Relaxed crystal structures

Tl2PtCl6 (Fm-3m), relaxed in r2SCAN:
{"group": "Fm-3m", "cell": {"a": 9.845}, "sites": [["Tl", "8c", 0.25, 0.25, 0.25], ["Pt", "4a", 0, 0, 0], ["Cl", "24e", 0.2367, 0, 0]]}

Tl2ThCl6 (Fm-3m), relaxed in r2SCAN:
{"group": "Fm-3m", "cell": {"a": 10.433}, "sites": [["Tl", "8c", 0.25, 0.25, 0.25], ["Th", "4a", 0, 0, 0], ["Cl", "24e", 0.2562, 0, 0]]}

Cs2PtCl6 (Fm-3m), relaxed in r2SCAN:
{"group": "Fm-3m", "cell": {"a": 10.338}, "sites": [["Cs", "8c", 0.25, 0.25, 0.25], ["Pt", "4a", 0, 0, 0], ["Cl", "24e", 0.2263, 0, 0]]}

CsTl2Cl6 (F-43m), relaxed in r2SCAN:
{"group": "F-43m", "cell": {"a": 10.241}, "sites": [["Cs", "4c", 0.25, 0.25, 0.25], ["Tl", "4d", 0.75, 0.75, 0.75], ["Tl", "4a", 0, 0, 0], ["Cl", "24f", 0.2506, 0, 0]]}

Tl2CeCl6 (Fm-3m), relaxed in r2SCAN:
{"group": "Fm-3m", "cell": {"a": 10.295}, "sites": [["Tl", "8c", 0.25, 0.25, 0.25], ["Ce", "4a", 0, 0, 0], ["Cl", "24e", 0.2537, 0, 0]]}
